Relaxed structures: Pb3Cr on amorphous HfO2

The learned potential PET-MAD made the oxide and the electrode by melting and quenching. DFT then relaxed the atoms toward forces of 0.1 eV/Å.

A periodic stack of oxide and electrode (Cr12Hf42O84Pb35), relaxed in r2SCAN:
173
Lattice="10.5 0 0 0 10.5 0 0 0 27.4207" pbc="T T T"
O 9.136 2.984 0.085
Hf 4.162 5.58 0.051
Hf 5.7 0.058 0.299
O 7.173 9.104 0.811
O 1.476 2.117 0.923
Hf 7.139 6.951 0.931
O 0.394 7.641 1.117
O 9.222 0.673 1.548
O 5.789 5.567 1.462
O 3.613 4.217 1.588
O 0.82 4.589 1.55
O 3.423 6.792 1.631
O 4.762 9.432 1.725
O 2.057 9.872 1.655
Hf 10.49 9.534 1.944
O 6.244 1.032 2.098
O 8.711 6.31 2.2
Hf 2.147 3.2 2.522
Hf 0.159 6.163 2.528
Hf 3.311 8.572 2.735
O 6.673 7.569 2.871
Hf 6.986 9.565 2.915
Hf 4.53 5.408 3.024
O 8.99 8.739 3.02
Hf 9.285 1.782 3.333
O 3.142 1.64 3.406
O 1.353 7.585 3.501
O 0.239 0.198 3.606
Hf 5.134 1.635 3.662
O 0.517 2.921 3.713
O 5.44 3.689 3.711
O 2.747 4.642 4.018
O 8.179 3.278 4.114
O 4.303 7.183 4.09
O 8.043 0.477 4.16
Hf 8.245 7.052 4.23
O 5.4 10.179 4.206
O 9.827 5.587 4.355
O 2.636 9.545 4.544
Hf 1.619 0.905 4.985
O 6.67 5.98 5.105
O 7.405 8.786 5.065
Hf 1.425 8.123 5.449
O 10.027 1.649 5.514
Hf 9.819 3.817 5.515
Hf 6.588 3.851 5.486
O 9.868 8.016 5.465
O 5.897 1.844 5.594
Hf 9.273 10.03 5.599
O 2.596 2.356 5.966
Hf 2.703 4.318 5.991
Hf 4.825 6.889 5.99
Hf 6.253 10.166 6.079
O 2.775 6.771 6.241
O 0.83 9.976 6.248
O 4.721 4.783 6.295
O 8.203 4.006 6.624
O 0.843 4.51 6.553
O 5.2 8.653 6.805
O 7.989 10.424 6.997
Pb 8.787 5.766 9.093
Pb 3.746 1.419 9.252
Pb 10.2 2.654 9.465
Pb 0.922 10.149 9.496
Pb 5.321 5.653 9.607
Pb 3.844 8.489 9.766
Pb 0.964 7.077 10.089
Pb 6.472 2.933 10.329
Pb 2.379 4.209 10.284
Pb 7.408 8.089 10.618
Pb 8.959 0.367 11.44
Cr 10.103 4.672 11.397
Pb 5.429 0.082 11.651
Cr 7.505 5.458 11.904
Pb 2.297 1.215 12.021
Cr 8.664 3.09 11.969
Cr 9.255 6.536 12.335
Pb 4.904 6.858 12.47
Cr 0.248 3.075 12.71
Pb 0.699 8.89 12.657
Pb 1.633 5.496 13.301
Pb 6.21 3.61 13.637
Cr 9.117 4.59 13.715
Cr 7.285 6.295 14.01
Pb 3.59 9.433 14.197
Pb 6.956 9.215 14.434
Pb 8.843 1.632 14.533
Pb 9.644 7.293 15.096
Pb 3.043 2.162 15.578
Cr 7.939 5.015 15.62
Pb 5.291 6.671 15.934
Pb 0.259 3.864 16.034
Pb 0.588 10.288 16.023
Pb 2.172 6.668 16.512
Pb 6.573 2.597 16.677
Pb 5.073 10.377 16.892
Cr 9.227 1.617 17.566
Pb 7.715 8.744 17.58
Pb 4.253 4.193 17.873
Pb 9.662 6.2 17.997
Cr 6.773 5.997 18.277
Pb 1.56 1.816 18.439
Cr 9.445 0.252 18.505
Pb 1.276 8.875 18.725
Pb 4.633 7.902 18.845
Pb 8.261 3.496 19.2
Cr 6.826 5.655 19.924
O 5.972 1.465 20.212
O 8.854 0.096 20.463
Hf 4.795 2.955 20.647
O 0.57 5.072 20.983
O 6.268 8.922 20.973
O 3.413 4.481 21.223
O 8.128 6.58 21.187
Hf 6.979 0.205 21.316
O 5.556 6.376 21.282
Hf 1.662 3.472 21.376
O 3.317 1.908 21.497
Hf 0.038 10.456 21.57
O 0.35 1.936 21.836
O 1.996 9.886 21.911
Hf 9.736 5.91 22.135
O 5.787 3.857 22.181
O 10.324 8.37 22.268
Hf 6.806 7.624 22.379
O 7.751 1.511 22.745
Hf 4.434 5.506 22.689
O 9.159 4.072 22.818
Hf 3.53 0.406 22.931
O 5.481 0.378 22.921
O 2.682 6.383 23.098
Hf 1.756 8.158 23.055
O 7.606 9.421 23.219
Hf 7.337 3.35 23.309
O 1.505 3.559 23.381
O 10.138 0.237 23.531
O 8.408 6.971 23.756
O 5.386 7.084 23.825
O 3.478 9.003 23.772
Hf 10.357 2.318 23.932
O 0.332 6.234 23.854
O 3.906 4.373 24.31
Hf 9.373 8.832 24.264
Hf 6.944 0.523 24.561
O 3.091 1.375 24.552
Hf 1.89 5.119 24.716
O 0.941 8.698 24.736
O 5.992 2.421 24.755
O 7.507 4.632 24.85
O 8.52 2.188 24.994
O 10.393 4.031 25.214
Hf 9.194 5.833 25.371
Hf 4.438 8.159 25.41
Hf 4.128 2.771 25.587
O 8.489 10.11 25.562
O 5.617 9.818 25.708
O 2.982 6.634 25.937
O 0.541 1.658 25.976
O 9.529 7.716 26.011
O 2.54 3.91 26.386
Hf 7.318 3.517 26.506
O 0.65 5.799 26.497
Hf 1.065 7.827 26.638
O 2.844 9.122 26.562
O 5.352 3.969 26.818
Hf 9.235 0.947 26.901
O 7.091 1.359 26.898
O 5.467 7.089 26.859
O 8.055 5.489 27.083
O 4.026 1.239 27.16
Hf 0.565 3.628 27.151
Hf 2.127 0.406 27.252
O 0.227 9.916 27.27

A periodic stack of oxide and electrode (Cr12Hf42O84Pb35), relaxed in r2SCAN:
173
Lattice="10.5 0 0 0 10.5 0 0 0 26.9219" pbc="T T T"
O 0.777 0.815 0.045
O 4.787 0.981 0.067
Hf 7.54 0.138 0.225
O 9.47 7.878 0.161
O 7.339 2.119 0.675
O 1.207 5.641 0.809
Hf 2.637 7.275 0.816
O 3.813 9.001 1.112
O 4.851 3.152 1.362
O 4.383 6.443 1.581
O 7.328 7.073 1.578
O 8.91 10.214 1.612
O 2.646 1.043 1.661
O 10.014 3.305 1.732
Hf 5.636 8.293 1.653
Hf 0.546 1.38 1.985
O 6.885 4.644 2.147
Hf 9.994 8.341 2.103
O 6.281 10.242 2.059
Hf 4.602 1.198 2.171
O 1.514 7.829 2.357
Hf 8.002 3.044 2.553
Hf 4.7 4.713 2.584
Hf 0.57 4.819 2.621
O 9.681 6.315 2.621
O 0.584 10.076 2.849
O 2.702 4.64 2.955
Hf 7.609 6.221 3.417
O 9.283 1.547 3.482
O 6.656 1.797 3.578
O 5.953 7.756 3.582
O 8.637 8.505 3.626
O 1.161 2.476 3.684
Hf 7.945 10.474 3.704
O 4.09 2.469 3.775
O 4.054 10.331 3.752
Hf 2.188 9.315 3.916
O 8.619 4.376 4.022
O 5.691 5.186 4.289
O 0.883 5 4.706
O 0.642 8.016 4.817
Hf 2.66 3.512 4.869
O 3.174 7.809 4.902
O 6.475 10.088 5.068
Hf 5.092 1.158 5.199
Hf 0.085 1.466 5.239
O 8.203 6.675 5.307
Hf 5.102 8.434 5.292
O 9.246 10.307 5.375
O 1.598 10.493 5.361
Hf 9.412 8.229 5.744
Hf 1.67 6.505 5.813
O 3.207 5.187 5.941
Hf 9.097 4.778 5.979
O 4.713 3.06 6.077
O 1.902 2.286 6.235
O 9.734 2.916 6.222
Hf 5.471 5.041 6.295
O 4.186 10.018 6.283
O 5.469 7.027 6.533
O 10.325 6.365 6.697
O 7.32 4.547 6.767
Cr 2.688 0.63 6.961
Cr 4.161 2.192 7.746
Cr 4.801 0.232 7.986
Pb 0.56 9.452 8.247
Pb 7.463 9.084 8.469
Pb 7.114 1.85 8.661
Pb 3.437 8.156 9.038
Cr 2.737 0.393 9.141
Pb 4.632 4.609 9.254
Pb 1.457 5.611 9.659
Cr 4.299 1.753 10.026
Cr 5.419 10.259 10.055
Pb 1.397 2.506 10.161
Pb 9.534 0.204 10.743
Pb 9.241 7.227 10.753
Pb 7.275 4.412 10.991
Pb 6.034 7.776 11.36
Pb 6.603 1.296 11.994
Pb 3.308 10.159 11.994
Pb 4.048 3.591 12.067
Pb 2.977 6.664 12.096
Pb 10.154 5.017 12.993
Cr 7.345 6.117 13.238
Pb 0.712 8.619 13.161
Cr 5.281 5.663 13.496
Pb 9.312 2.065 13.721
Cr 6.529 3.651 13.781
Pb 8.121 8.993 13.791
Pb 4.965 8.608 14.532
Pb 4.373 1.848 14.774
Cr 8.044 4.558 15.047
Pb 2.809 5.151 15.194
Cr 6.856 6.511 15.281
Cr 5.645 4.618 15.556
Pb 9.77 6.818 15.761
Pb 1.973 8.81 16.286
Pb 9.572 0.286 16.561
Pb 1.887 1.536 16.625
Pb 7.022 2.131 16.593
Pb 10.122 3.635 16.783
Pb 7.249 8.764 17.092
Pb 4.66 0.087 17.473
Pb 4.597 6.967 17.461
Pb 4.212 3.588 17.792
Pb 7.432 5.282 17.837
Pb 1.706 5.609 18.175
Pb 10.324 8.172 18.499
O 8.941 2.681 20.034
O 6.96 10.239 20.023
O 1.849 2.42 20.224
Hf 3.698 1.86 20.466
O 5.691 2.537 20.545
O 4.696 7.911 20.69
Hf 7.444 1.498 20.79
Hf 8.523 4.646 20.845
O 3.933 0.04 20.984
O 0.554 0.14 20.951
O 5.035 5.138 20.964
O 7.691 6.439 21.008
O 2.184 5.875 21.053
Hf 0.186 2.124 21.222
O 10.431 4.401 21.265
Hf 5.604 9.546 21.27
O 10.036 7.56 21.68
Hf 3.881 6.538 21.772
O 8.962 1.179 22.178
O 7.535 3.514 22.172
Hf 5.459 3.812 22.248
Hf 0.691 5.97 22.32
Hf 0.411 9.3 22.294
O 6.42 0.718 22.428
O 3.797 2.517 22.396
O 2.005 7.972 22.597
Hf 8.165 7.354 22.676
O 6.428 8.527 22.909
O 0.995 2.204 23.132
O 9.047 5.532 23.122
O 3.874 4.816 23.27
O 9.1 9.204 23.305
O 6.344 5.33 23.618
O 1.437 4.913 23.845
O 4.27 7.308 23.796
Hf 7.793 1.043 23.869
Hf 2.638 3.181 23.969
O 0.898 9.861 24.263
Hf 7.98 4.254 24.386
O 6.547 2.635 24.498
O 9.114 2.567 24.527
O 0.456 7.161 24.612
Hf 2.472 8.099 24.578
O 7.993 7.639 24.885
Hf 5.791 8.71 24.874
Hf 4.775 5.546 24.966
O 2.538 1.411 25.125
Hf 0.357 1.536 25.083
O 6.614 0.033 25.155
O 3.91 9.437 25.199
Hf 9.825 8.75 25.254
O 4.061 3.699 25.545
O 9.096 0.204 25.615
O 0.989 3.363 25.707
Hf 0.685 5.309 25.766
O 2.814 6.396 25.796
O 9.136 5.248 25.88
O 5.64 7.009 26.046
O 6.611 4.695 26.102
Hf 5.644 2.776 26.4
O 1.727 8.74 26.501
Hf 2.832 0.122 26.648
Hf 7.661 6.586 26.603
O 6.724 8.835 26.889

A periodic stack of oxide and electrode (Cr12Hf42O84Pb35), relaxed in r2SCAN:
173
Lattice="10.5 0 0 0 10.5 0 0 0 26.9318" pbc="T T T"
Hf 2.576 9.777 0.046
O 0.893 0.468 0.207
O 7.66 2.864 0.521
Hf 1.097 4.28 0.485
Hf 5.968 9.354 0.699
O 9.915 5.913 1.042
O 7.356 5.475 1.065
O 4.664 2.587 1.22
O 10.248 2.905 1.171
O 1.993 5.942 1.355
O 7.433 7.946 1.437
O 4.547 5.882 1.479
O 4.037 10.467 1.592
Hf 6.496 1.702 1.661
O 9.843 9.114 1.709
Hf 10.232 0.829 1.765
Hf 8.651 4.124 1.912
O 2.003 9.104 1.937
O 2.419 3.602 2.05
Hf 0.746 7.549 1.987
O 7.31 10.366 1.984
O 5.161 8.316 2.334
Hf 6.239 6.495 2.455
O 1.408 1.118 2.709
Hf 3.467 2.014 2.872
O 8.264 2.238 2.914
Hf 3.246 5.263 3.035
Hf 8.34 9.116 3.204
Hf 3.549 9.077 3.286
O 5.475 1.435 3.439
O 7.219 4.793 3.437
O 2.492 7.212 3.428
O 9.932 4.606 3.479
O 9.777 0.148 3.739
O 10.199 7.349 3.789
O 7.533 7.43 3.938
O 4.258 3.622 4.059
O 4.97 6.124 4.11
O 3.358 0.398 4.228
Hf 1.168 0.549 4.654
O 1.952 2.511 4.716
O 1.997 5.084 4.713
Hf 8.724 5.899 4.692
O 7.408 10.34 4.708
Hf 8.416 1.619 4.843
O 1.644 9.139 4.893
O 4.911 8.939 5.037
Hf 5.331 0.534 5.248
Hf 6.27 4.122 5.212
Hf 0.297 3.768 5.282
Hf 1.395 7.095 5.257
O 8.618 3.752 5.432
O 10.269 1.733 5.667
O 6.646 2.164 5.691
O 7.043 5.87 5.932
Hf 5.189 7.092 5.898
O 10.297 5.799 5.992
Hf 3.247 3.483 6.066
O 3.24 7.11 6.235
O 4.136 1.755 6.343
O 4.791 4.725 6.419
O 1.429 3.872 6.995
Cr 0.873 5.623 7.773
Cr 2.341 6.863 7.927
Pb 0.003 8.524 7.946
Pb 7.184 9.121 8.053
Pb 5.052 7.337 9.255
Pb 3.047 1.613 9.409
Pb 8.46 6.366 9.38
Pb 3.291 4.761 9.777
Cr 0.871 6.283 9.812
Pb 2.518 8.983 9.822
Pb 8.973 0.772 9.937
Pb 0.142 3.678 10.137
Pb 5.719 0.174 10.478
Pb 7.021 3.34 10.624
Pb 10.083 8.472 11.325
Pb 1.416 0.987 12.045
Pb 5.544 6.022 12.215
Cr 9.305 2.362 12.333
Pb 4.369 2.763 12.323
Pb 2.387 6.772 12.342
Pb 9.043 5.372 12.609
Cr 9.283 0.31 12.826
Pb 7.044 8.851 12.898
Cr 7.072 1.189 13.064
Pb 3.882 9.67 13.09
Pb 1.271 3.927 13.481
Cr 7.074 3.331 13.638
Cr 9.142 2.527 14.351
Pb 10.454 7.967 14.548
Cr 4.859 1.454 14.764
Cr 8.131 0.35 15.001
Cr 5.788 10.364 15.035
Pb 0.707 0.561 15.11
Pb 4.915 4.524 15.43
Cr 6.945 2.129 15.547
Pb 8.204 4.838 15.83
Pb 0.803 3.787 16.602
Pb 2.001 6.754 16.572
Pb 7.958 8.239 16.615
Pb 3.467 9.973 16.8
Pb 5.071 7.346 16.895
Pb 3.717 2.522 17.326
Pb 9.243 1.618 17.526
Pb 6.438 0.286 17.798
Pb 0.369 9.187 17.846
Pb 6.617 3.671 18.204
Pb 9.71 6.066 18.316
O 4.016 3.893 20.402
O 3.558 7.4 20.392
O 0.709 5.882 20.551
O 0.411 9.28 20.602
O 6.198 5.827 20.698
O 0.762 2.167 20.906
O 8.692 7.545 21.025
Hf 4.166 5.74 21.214
O 5.884 9.333 21.296
O 6.325 2.462 21.403
Hf 0.736 4.053 21.431
Hf 0.131 7.522 21.55
Hf 7.26 4.259 21.615
O 8.688 0.575 21.723
Hf 6.897 7.533 21.662
Hf 0.216 0.388 21.751
O 9.235 4.271 21.769
Hf 3.571 8.761 21.847
O 2.462 10.467 21.936
Hf 6.726 0.55 22.068
Hf 4.308 2.891 22.082
O 2.634 4.731 22.353
O 4.712 1.037 22.69
O 4.878 7.155 22.717
O 1.918 7.926 22.654
O 5.284 4.465 22.792
O 7.463 5.831 22.985
O 10.087 9.189 23.332
O 0.579 3.739 23.418
O 10.366 6.458 23.382
O 7.118 8.452 23.483
O 0.912 1.147 23.636
O 7.619 3.451 23.735
Hf 2.963 0.572 23.833
O 4.12 9.358 23.804
O 7.196 0.555 24.048
O 3.329 2.768 24.026
Hf 9.394 4.744 24.018
Hf 2.149 4.552 24.385
Hf 6.325 4.925 24.521
Hf 1.008 7.833 24.613
Hf 5.394 8.104 24.561
Hf 8.547 9.396 24.593
O 2.652 6.527 24.763
O 1.818 9.675 24.995
O 9.4 2.937 25.304
Hf 0.262 1.514 25.44
Hf 7.548 2.025 25.458
O 5.746 3.216 25.477
O 8.068 5.551 25.459
O 5.21 6.288 25.473
O 0.52 5.119 25.598
O 9.636 8.01 25.671
O 9.017 0.47 25.857
O 3.543 0.783 25.878
O 6.964 8.554 25.969
O 1.708 2.785 26.092
Hf 3.989 2.663 26.261
O 3.19 4.574 26.309
O 4.327 8.514 26.504
Hf 3.418 6.564 26.732
O 1.703 7.847 26.745
O 6.251 0.746 26.789
Hf 8.448 6.889 26.903

A periodic stack of oxide and electrode (Cr12Hf42O84Pb35), relaxed in r2SCAN:
173
Lattice="10.5 0 0 0 10.5 0 0 0 27.1808" pbc="T T T"
O 9.733 0.341 0
O 9.179 8.341 0.079
O 4.95 0.506 0.238
Hf 5.731 4.479 0.196
Hf 3.374 2.033 0.438
Hf 3.459 7.165 0.355
Hf 7.498 7.199 0.65
O 1.433 1.42 0.732
O 9.277 6.032 1.031
O 7.38 10.301 1.036
O 9.202 2.885 1.112
O 1.664 6.544 1.3
O 3.295 8.989 1.349
O 5.601 7.767 1.461
Hf 7.332 1.881 1.61
O 4.163 5.59 1.554
O 5.446 2.945 1.653
O 0.839 9.525 1.742
O 6.913 5.416 1.795
Hf 5.247 9.833 1.815
O 2.896 3.412 1.976
Hf 9.336 9.599 1.954
Hf 9.041 4.556 2.317
O 3.56 0.939 2.36
O 8.069 8.054 2.489
Hf 2.188 5.24 2.707
O 8.861 0.746 2.926
O 0.424 4.025 2.912
O 6.072 0.895 3.041
O 7.737 3.195 3.096
Hf 5.441 5.927 3.147
Hf 2.333 9.989 3.083
Hf 4.297 2.679 3.393
O 4.499 9.451 3.734
O 1.252 0.934 4.041
O 3.557 6.303 3.968
O 9.868 9.011 4.027
O 5.63 4.217 4.217
O 8.668 5.527 4.152
O 2.756 3.845 4.436
O 1.026 6.08 4.359
Hf 0.913 2.819 4.468
Hf 8.008 7.79 4.453
O 6.049 7.23 4.555
O 2.258 8.803 4.828
Hf 9.054 0.489 4.957
O 9.491 2.532 4.979
O 7.492 9.621 4.986
Hf 5.689 0.277 5.056
O 4.348 1.685 5.089
Hf 7.478 3.455 5.081
Hf 4.198 8.054 5.344
O 7.24 1.559 5.633
Hf 0.444 8.467 5.716
Hf 2.376 5.505 5.8
Hf 9.855 5.482 5.919
O 9.157 7.403 6.029
O 0.847 4.064 6.161
O 4.982 9.477 6.387
O 10.254 10.167 6.355
O 8.242 4.512 6.534
O 3.725 6.669 6.635
O 0.952 6.701 6.766
Pb 3.934 3.119 8.465
Pb 6.571 10.333 9.196
Pb 7.319 2.954 9.264
Pb 0.766 3.182 9.42
Pb 9.012 5.657 9.514
Pb 3.093 0.109 9.892
Pb 2.834 5.849 9.868
Pb 5.912 6.902 10.413
Pb 0.547 8.144 10.547
Pb 9.458 0.55 10.647
Cr 5.117 1.805 10.743
Cr 8.142 8.418 10.849
Cr 5.196 4.145 10.946
Cr 3.268 3.234 11.246
Cr 5.464 9.929 11.749
Cr 7.02 1.597 11.991
Cr 8.552 7.26 12.117
Pb 0.513 4.991 12.162
Pb 7.718 4.458 12.299
Pb 1.314 1.685 12.36
Cr 7.493 9.951 12.602
Cr 4.015 1.314 12.676
Cr 5.181 3.135 12.949
Pb 2.939 8.889 12.887
Pb 3.674 5.43 13.129
Pb 10.31 8.913 13.626
Pb 6.092 7.511 13.662
Pb 9.184 1.976 13.829
Cr 5.181 10.11 13.873
Cr 6.46 1.409 14.016
Pb 8.649 6.26 15.218
Pb 3.59 2.192 15.31
Pb 1.455 6.497 15.311
Pb 7.849 9.691 15.445
Pb 6.431 3.798 15.541
Pb 3.46 8.986 16.228
Pb 0.472 3.524 16.252
Pb 0.984 0.384 16.731
Pb 4.607 6.152 16.823
Pb 5.558 0.436 17.228
Pb 8.509 1.706 17.393
Pb 10.26 8.143 17.657
Pb 7.061 7.858 17.847
Pb 8.219 4.82 18.033
Pb 4.638 3.348 18.333
Pb 1.614 5.608 18.365
Pb 1.745 2.486 19.07
O 9.016 1.233 19.712
O 0.362 8.85 20.256
Hf 0.041 0.224 20.598
O 5.743 2.153 20.916
Hf 7.652 1.833 21.142
O 8.051 3.744 21.129
O 4.077 8.133 21.233
O 5.979 5.746 21.341
O 1.937 6.085 21.278
Hf 0.258 7.254 21.528
O 3.511 4.159 21.587
O 8.663 7.479 21.588
O 6.496 9.947 21.572
Hf 4.117 6.212 21.657
O 3.448 0.841 21.84
O 9.026 0.035 21.908
Hf 7.821 5.51 22.108
Hf 1.482 4.2 22.156
Hf 4.608 9.724 22.223
O 10.066 5.396 22.251
O 0.895 0.644 22.419
Hf 4.518 2.588 22.397
Hf 7.712 8.9 22.75
O 0.046 3.026 23.088
O 0.895 8.034 23.128
O 7.78 1.797 23.17
O 7.131 6.989 23.527
Hf 9.752 1.145 23.607
O 2.71 2.858 23.61
O 4.021 6.514 23.665
Hf 2.414 0.807 23.821
O 3.106 9.36 23.775
O 4.622 0.977 23.936
O 5.446 3.585 23.892
O 7.995 4.486 23.923
O 1.621 5.161 23.899
O 5.779 9.023 23.88
O 8.79 9.771 24.31
Hf 9.932 4.636 24.395
Hf 2.281 7.553 24.429
Hf 7.054 2.758 24.811
O 9.968 6.563 24.981
Hf 5.776 7.065 24.993
O 0.684 0.746 25.081
O 9.213 2.475 25.236
Hf 3.14 4.351 25.201
O 6.771 0.76 25.525
Hf 4.924 10.211 25.472
O 4.129 8.216 25.867
O 2.977 0.446 25.965
O 4.579 5.685 26.123
O 2.231 6.109 26.061
O 1.359 8.341 26.144
Hf 8.144 9.941 26.186
O 2.007 3.182 26.315
O 6.704 8.512 26.251
O 4.461 3.203 26.369
O 10.409 4.53 26.399
O 6.953 5.933 26.365
Hf 0.021 2.537 26.829
Hf 0.173 6.587 26.788
O 7.081 3.093 26.871
Hf 1.226 10.191 26.888

A periodic stack of oxide and electrode (Cr12Hf42O84Pb35), relaxed in r2SCAN:
173
Lattice="10.5 0 0 0 10.5 0 0 0 27.227" pbc="T T T"
Hf 6.09 4.038 0.075
Hf 1.24 1.427 0.253
O 7.938 5.283 0.601
Hf 10.443 8.594 0.607
O 9.798 2.101 0.737
Hf 7.88 1.233 0.753
O 5.907 2.135 1.004
O 1.328 10.069 1.12
O 9.095 9.944 1.329
O 0.024 4.682 1.355
O 1.516 7.618 1.543
O 6.924 7.371 1.74
O 4.06 9.531 1.759
O 2.473 5.319 1.889
O 6.739 10.252 1.868
O 5.782 4.684 2.021
O 1.416 2.273 2.143
O 9.604 7.411 2.102
O 7.956 2.956 2.248
Hf 9.974 3.131 2.665
Hf 7.546 5.534 2.672
Hf 2.327 9.069 2.747
Hf 0.82 6.051 2.761
Hf 8.103 8.759 2.769
O 4.167 1.421 2.997
Hf 5.779 2.885 3.021
Hf 5.346 10.293 3.3
O 9.407 5.015 3.554
O 1.612 0.165 3.779
Hf 2.478 2.256 3.804
O 1.21 4.003 4.022
O 1.413 7.641 4.119
O 6.505 1.407 4.222
O 9.481 1.94 4.24
O 7.806 6.885 4.17
O 3.919 9.053 4.216
O 4.176 3.474 4.297
O 6.647 9.144 4.345
O 9.226 9.54 4.314
O 6.975 4.145 4.434
Hf 0.085 0.402 5.06
Hf 7.783 2.443 5.547
Hf 8.789 5.744 5.538
O 5.036 6.123 5.469
O 1.436 1.962 5.584
O 0.324 5.815 5.83
Hf 4.549 7.955 5.765
Hf 4.727 4.282 6.015
Hf 7.923 9.161 5.999
Hf 0.957 3.896 6.082
Hf 0.979 7.76 6.148
O 9.253 3.77 6.166
O 9.167 7.621 6.328
O 8.427 0.611 6.416
O 2.831 4.298 6.53
O 0.551 9.645 6.469
O 6.141 2.92 6.707
O 2.863 7.745 6.686
O 6.075 8.679 6.818
Cr 7.758 0.805 8.397
Cr 6.424 1.893 8.373
Pb 7.436 5.875 8.399
Pb 3.824 0.684 8.467
Cr 6.393 8.832 8.742
Pb 10.404 7.241 9.169
Pb 1.78 3.146 9.423
Pb 10.451 0.078 9.483
Pb 9.06 3.239 9.531
Pb 4.409 5.035 9.566
Pb 3.733 8.356 9.713
Cr 8.069 9.004 10.089
Cr 6.087 10.18 10.247
Cr 6.291 7.204 10.416
Cr 8.341 6.858 10.825
Pb 5.401 2.339 11.022
Pb 2.496 0.283 11.548
Pb 8.236 1.077 11.844
Pb 0.096 5.322 11.879
Pb 7.401 4.681 12.201
Pb 2.136 7.647 12.398
Pb 9.749 8.845 12.42
Pb 2.485 3.454 12.508
Pb 4.564 5.845 12.667
Pb 6.358 8.728 12.731
Pb 4.902 1.859 14.573
Pb 3.75 9.345 14.854
Pb 7.653 0.569 15.296
Pb 0.11 2.058 15.313
Pb 8.39 7.785 15.332
Pb 6.864 4.226 15.518
Pb 1.974 6.192 15.701
Pb 0.701 9.488 15.7
Pb 9.764 4.919 16.372
Pb 5.215 6.896 16.37
Pb 3.243 3.374 16.742
Cr 2.785 8.315 17.616
Cr 6.016 2.722 17.735
Pb 4.456 0.322 17.786
Pb 7.145 9.125 17.922
Pb 0.993 1.254 18.142
Pb 10.359 7.547 18.054
Pb 8.43 1.571 18.213
Cr 5.937 4.679 18.363
Cr 2.059 9.205 18.804
Pb 3.512 5.974 18.954
Cr 4.674 3.33 19.199
O 7.079 5.457 19.735
O 2.921 2.318 20.459
O 0.416 6.42 20.771
Hf 7.049 7.23 20.765
O 2.201 8.947 20.937
O 9.376 3.976 21.016
O 5.097 7.419 20.951
Hf 1.916 0.659 21.148
O 8.741 8.351 21.135
O 7.565 1.728 21.161
O 5.305 3.199 21.164
Hf 7.456 3.868 21.162
O 10.427 10.369 21.274
O 3.974 0.133 21.375
Hf 0.258 8.281 21.389
O 6.478 9.743 21.436
Hf 0.506 4.745 21.723
Hf 5.727 1.131 21.857
O 2.622 5.102 21.933
Hf 4.168 8.746 22.009
Hf 8.447 10.367 22.043
Hf 3.425 3.275 22.104
O 1.262 2.714 22.278
O 7.266 5.929 22.26
O 1.827 0.323 23.209
O 7.445 3.632 23.206
O 4.409 1.955 23.302
O 9.358 1.266 23.396
O 0.377 8.21 23.409
O 6.876 0.798 23.515
O 0.513 5.565 23.55
O 2.969 7.821 23.572
O 8.415 9.224 23.688
O 4.71 5.878 23.796
O 5.125 9.082 23.774
Hf 2.603 5.693 23.915
Hf 0.555 1.897 24.041
Hf 6.673 5.375 24.142
O 2.821 3.684 24.268
Hf 1.727 9.328 24.603
Hf 7.88 2.249 24.681
O 6.737 7.429 24.764
Hf 6.878 9.648 24.819
Hf 9.967 6.982 24.942
O 9.749 3.113 24.999
O 5.957 3.478 25.166
Hf 4.62 7.538 25.161
Hf 4.22 2.436 25.322
O 8.442 5.564 25.278
O 0.87 0.565 25.583
O 5.364 0.754 25.661
O 3.014 6.288 25.829
O 0.719 8.297 25.943
O 3.329 9.117 25.884
O 7.917 0.536 26.049
O 0.39 5.755 26.238
O 5.717 5.867 26.333
O 8.881 7.985 26.465
O 5.822 8.726 26.591
O 7.823 3.024 26.659
O 1.24 3.315 26.654
O 3.178 1.318 26.831
Hf 9.633 4.196 26.76
O 4.021 3.848 26.916
Hf 7.206 7.066 26.974
Hf 4.417 10.231 27.102
Hf 2.309 4.935 27.223
